Relaxed structures: I4/mmm TiAl3(001) on Fm-3m ScAs(100)

5 cells of TiAl3(001) on 5 of ScAs(100), with [1-20] along [01-3]; the film is strained by +1.4% and +1.4% in the plane and −0.5% along its normal. The learned potential PET-MAD placed the film on the substrate, for up to three pairs of terminations. DFT then relaxed up to 6 Å on each side of the interface, with the rest of the substrate held and the rest of the film rigid, and the same atoms of each slab alone.

The interface (45 Al, 25 As, 25 Sc and 15 Ti atoms), relaxed in r2SCAN+rVV10:
110
Lattice="3.868 7.7361 0 -7.7361 3.868 0 0 0 38.4" pbc="T T F"
As -1.932 1.936 7.254
As -5.8 5.804 7.254
As -1.932 5.804 7.254
As 1.936 5.804 7.254
As -1.932 9.672 7.254
Sc -0.002 0.005 7.434
Sc -3.87 3.873 7.434
Sc -0.002 3.873 7.434
Sc -3.87 7.741 7.434
Sc -0.002 7.741 7.434
As -0.001 0.001 10.074
Sc -1.934 1.936 10.052
As -3.869 3.869 10.074
As -0.001 3.869 10.074
Sc -5.802 5.804 10.052
Sc -1.934 5.804 10.052
Sc 1.934 5.804 10.052
As -3.869 7.737 10.074
As -0.001 7.737 10.074
Sc -1.934 9.672 10.052
Sc 0 0 12.792
As -1.934 1.934 12.792
Sc -3.868 3.868 12.792
Sc 0 3.868 12.792
As -5.802 5.802 12.792
As -1.934 5.802 12.792
As 1.934 5.802 12.792
Sc -3.868 7.736 12.792
Sc 0 7.736 12.792
As -1.934 9.67 12.792
Sc -1.939 1.943 15.514
As -7.73 3.877 15.495
As -3.868 3.868 15.533
As -0.006 3.858 15.495
Sc -5.796 5.792 15.514
Sc -1.944 5.796 15.514
Sc 1.934 5.801 15.478
As -3.858 7.729 15.495
As -0.009 7.742 15.495
Sc -1.924 9.675 15.514
Sc 0.086 3.857 18.105
Sc -0.01 7.649 18.105
Sc 3.783 7.745 18.105
Sc -3.857 7.821 18.105
Sc -3.868 3.867 18.202
As 1.934 5.801 18.153
As -1.998 1.97 18.488
As -1.97 5.737 18.488
As -5.737 5.764 18.488
As -1.897 9.734 18.488
Ti -1.289 3.555 20.661
Ti -6.445 4.177 20.66
Ti 1.935 5.8 20.668
Ti -3.556 6.445 20.661
Ti -0.31 9.025 20.66
Al -1.444 0.731 20.752
Al 1.446 3.133 20.752
Al -0.732 6.289 20.752
Al -3.134 9.179 20.752
Al -3.867 3.867 21.16
Al 0.001 1.932 22.808
Al 0.376 4.656 22.82
Al 0.79 7.359 22.82
Al -1.933 7.734 22.808
Al -4.656 8.109 22.82
Al -4.242 10.813 22.82
Al -2.659 2.291 22.862
Al -2.291 5.074 22.862
Al -5.075 5.442 22.862
Al -1.575 10.395 22.862
Ti -1.544 0.776 24.929
Al -1.156 3.483 24.935
Ti -3.867 3.866 24.938
Al -6.578 4.249 24.935
Al 1.935 5.8 24.924
Ti -0.777 6.189 24.929
Al -3.484 6.577 24.935
Ti -6.189 6.956 24.929
Al -0.382 8.892 24.935
Ti -3.089 9.28 24.929
Al 0.002 1.932 27.04
Al -2.708 2.321 27.041
Al -5.413 2.706 27.04
Al 0.386 4.642 27.041
Al -2.318 5.026 27.04
Al -5.029 5.415 27.041
Al 3.481 6.962 27.041
Al 0.776 7.347 27.04
Al -1.935 7.736 27.041
Al -4.639 8.121 27.04
Al -3.868 3.866 29.111
Al -0.773 6.187 29.111
Al -6.188 6.961 29.111
Al 2.321 8.508 29.111
Al -3.094 9.281 29.111
Ti -1.159 3.478 29.179
Ti -6.575 4.251 29.179
Ti 1.935 5.798 29.179
Ti -3.48 6.572 29.179
Ti -0.386 8.893 29.179
Al 0 1.935 31.192
Al -2.708 2.32 31.191
Al -5.415 2.709 31.192
Al 0.387 4.641 31.191
Al -2.32 5.03 31.192
Al -5.029 5.414 31.191
Al 3.481 6.961 31.191
Al 0.774 7.351 31.192
Al -1.934 7.735 31.191
Al -4.641 8.124 31.192

The strained slab of I4/mmm TiAl3(001) alone (45 Al and 15 Ti atoms), relaxed in r2SCAN+rVV10:
60
Lattice="3.868 7.7361 0 -7.7361 3.868 0 0 0 24" pbc="T T F"
Al -3.864 3.863 6.723
Al -0.77 6.184 6.723
Al -6.185 6.958 6.723
Al 2.325 8.505 6.724
Al -3.091 9.278 6.723
Ti -1.156 3.476 6.808
Ti -6.572 4.25 6.808
Ti 1.938 5.797 6.808
Ti -3.477 6.57 6.808
Ti -0.383 8.891 6.808
Al 0.003 1.929 8.886
Al -2.704 2.316 8.886
Al 0.39 4.637 8.886
Al -2.318 5.023 8.886
Al -5.025 5.41 8.886
Al 0.777 7.344 8.886
Al -1.931 7.731 8.886
Al -4.638 8.118 8.886
Al -1.544 10.438 8.886
Al -4.252 10.826 8.886
Al -1.158 3.477 10.988
Ti -3.866 3.863 11.039
Al -6.574 4.25 10.988
Al 1.936 5.797 10.987
Ti -0.772 6.184 11.04
Al -3.479 6.571 10.988
Ti -6.187 6.958 11.04
Ti 2.323 8.505 11.039
Al -0.385 8.892 10.988
Ti -3.092 9.278 11.039
Al 0.003 1.929 13.128
Al -2.708 2.318 13.129
Al 0.387 4.639 13.129
Al -2.318 5.023 13.128
Al -5.029 5.412 13.129
Al 0.776 7.344 13.128
Al -1.934 7.733 13.129
Al -4.639 8.118 13.128
Al -1.544 10.439 13.128
Al -4.255 10.828 13.129
Al -3.867 3.863 15.199
Al -0.773 6.184 15.199
Al -6.188 6.958 15.199
Al 2.322 8.505 15.199
Al -3.094 9.278 15.199
Ti -1.159 3.474 15.267
Ti -6.574 4.248 15.267
Ti 1.936 5.795 15.267
Ti -3.48 6.569 15.267
Ti -0.385 8.89 15.267
Al 0.001 1.933 17.281
Al -2.707 2.317 17.279
Al 0.387 4.638 17.279
Al -2.32 5.027 17.281
Al -5.028 5.411 17.279
Al 0.775 7.348 17.281
Al -1.933 7.732 17.279
Al -4.641 8.121 17.281
Al -1.546 10.442 17.281
Al -4.254 10.826 17.279

The interface (45 Al, 25 As, 25 Sc and 15 Ti atoms), relaxed in r2SCAN+rVV10:
110
Lattice="3.868 7.7361 0 -7.7361 3.868 0 0 0 38.4" pbc="T T F"
As -1.932 1.936 7.173
As -5.8 5.804 7.173
As -1.932 5.804 7.173
As 1.936 5.804 7.173
As -1.932 9.672 7.173
Sc -0.002 0.005 7.353
Sc -3.87 3.873 7.353
Sc -0.002 3.873 7.353
Sc -3.87 7.741 7.353
Sc -0.002 7.741 7.353
As -0.001 0.001 9.992
Sc -1.934 1.936 9.971
As -3.869 3.869 9.992
As -0.001 3.869 9.992
Sc -5.802 5.804 9.971
Sc -1.934 5.804 9.971
Sc 1.934 5.804 9.971
As -3.869 7.737 9.992
As -0.001 7.737 9.992
Sc -1.934 9.672 9.971
Sc 0 0 12.71
As -1.934 1.934 12.71
Sc -3.868 3.868 12.71
Sc 0 3.868 12.71
As -5.802 5.802 12.71
As -1.934 5.802 12.71
As 1.934 5.802 12.71
Sc -3.868 7.736 12.71
Sc 0 7.736 12.71
As -1.934 9.67 12.71
As -0.013 0.012 15.437
Sc -1.938 1.932 15.38
As -3.863 3.851 15.438
As -0.019 3.856 15.437
Sc -5.808 5.808 15.414
Sc -1.946 5.798 15.414
Sc 1.938 5.801 15.414
As -3.872 7.733 15.437
As 0.011 7.743 15.438
Sc -1.936 9.659 15.414
Sc -3.911 3.946 18.07
Sc 0.075 3.898 18.07
Sc -3.877 7.731 18.099
Sc -0.09 7.697 18.069
Sc -3.842 11.517 18.069
As -5.821 5.802 18.206
As -1.946 5.787 18.209
As 1.931 5.808 18.206
As -1.932 9.66 18.208
As -1.943 1.929 18.806
Al -5.817 3.859 20.686
Al 2.701 5.544 20.651
Al -0.017 5.793 20.686
Al -2.734 6.04 20.651
Al -5.569 6.577 20.651
Al -2.197 8.878 20.651
Al -0.719 0.424 20.856
Al -0.449 3.155 20.856
Al -3.18 3.425 20.857
Al 0.418 8.431 20.857
Ti -3.884 7.727 22.51
Ti 0.769 1.573 22.741
Ti -1.598 4.643 22.741
Ti 1.567 6.942 22.741
Ti -0.8 10.012 22.741
Al 1.142 4.273 22.821
Al -4.298 5.016 22.821
Al -1.173 7.312 22.82
Al -3.47 10.437 22.82
Al -1.95 1.925 22.858
Al -0.406 3.091 24.873
Al -3.116 3.469 24.873
Al -5.818 3.859 24.868
Al 2.699 5.408 24.852
Al -0.016 5.793 24.868
Al -2.73 6.178 24.852
Al -5.433 6.573 24.852
Al 3.084 8.116 24.873
Al 0.374 8.495 24.873
Al -2.335 8.88 24.852
Ti -1.949 1.925 26.948
Ti 1.145 4.245 26.948
Ti -4.27 5.019 26.948
Ti -1.176 7.34 26.948
Ti -3.496 10.434 26.948
Al 0.756 1.538 27.011
Al -1.565 4.633 27.011
Al 1.53 6.954 27.011
Al -3.885 7.727 27.011
Al -0.791 10.048 27.011
Al -0.404 3.087 29.143
Al -3.112 3.472 29.143
Al -5.819 3.861 29.143
Al 2.69 5.408 29.143
Al -0.018 5.793 29.143
Al -2.725 6.181 29.143
Al -5.433 6.566 29.143
Al 3.077 8.114 29.143
Al 0.369 8.502 29.143
Al -2.338 8.887 29.143
Ti 0.754 1.536 31.175
Ti -1.566 4.63 31.175
Ti 1.528 6.951 31.175
Ti -3.887 7.724 31.175
Ti -0.793 10.045 31.175
Al -1.953 1.924 31.285
Al 1.141 4.245 31.285
Al -4.274 5.018 31.285
Al -1.18 7.339 31.285
Al -3.501 10.434 31.285

The strained slab of I4/mmm TiAl3(001) alone (45 Al and 15 Ti atoms), relaxed in r2SCAN+rVV10:
60
Lattice="3.868 7.7361 0 -7.7361 3.868 0 0 0 24" pbc="T T F"
Al -0.403 3.085 6.735
Al -3.111 3.471 6.735
Al -5.818 3.859 6.735
Al 2.691 5.406 6.735
Al -0.017 5.792 6.735
Al -2.724 6.179 6.735
Al -5.432 6.566 6.735
Al 3.078 8.113 6.735
Al 0.371 8.5 6.735
Al -2.337 8.887 6.735
Ti 0.757 1.538 8.708
Ti -1.564 4.632 8.708
Ti 1.53 6.953 8.708
Ti -3.885 7.726 8.708
Ti -0.79 10.047 8.708
Al -1.951 1.924 8.823
Al 1.144 4.245 8.823
Al -4.272 5.019 8.823
Al -1.177 7.34 8.823
Al -3.498 10.434 8.823
Al -0.404 3.084 10.861
Al -3.112 3.472 10.861
Al -5.82 3.858 10.861
Al 2.69 5.405 10.861
Al -0.018 5.792 10.861
Al -2.725 6.179 10.861
Al -5.433 6.566 10.861
Al 3.077 8.113 10.861
Al 0.369 8.5 10.861
Al -2.338 8.887 10.861
Ti -1.952 1.924 12.948
Ti 1.143 4.245 12.948
Ti -4.272 5.018 12.948
Ti -1.178 7.339 12.948
Ti -3.499 10.433 12.948
Al 0.754 1.538 13.011
Al -1.567 4.632 13.011
Al 1.527 6.953 13.011
Al -3.888 7.726 13.011
Al -0.794 10.047 13.011
Al -0.407 3.086 15.143
Al -3.115 3.471 15.143
Al -5.822 3.86 15.143
Al 2.688 5.407 15.143
Al -0.02 5.792 15.143
Al -2.727 6.181 15.143
Al -5.435 6.566 15.143
Al 3.074 8.113 15.143
Al 0.367 8.501 15.143
Al -2.341 8.886 15.143
Ti 0.752 1.535 17.175
Ti -1.569 4.629 17.175
Ti 1.526 6.95 17.175
Ti -3.89 7.724 17.175
Ti -0.795 10.045 17.175
Al -1.956 1.923 17.284
Al 1.139 4.244 17.284
Al -4.277 5.018 17.284
Al -1.182 7.338 17.284
Al -3.503 10.433 17.284
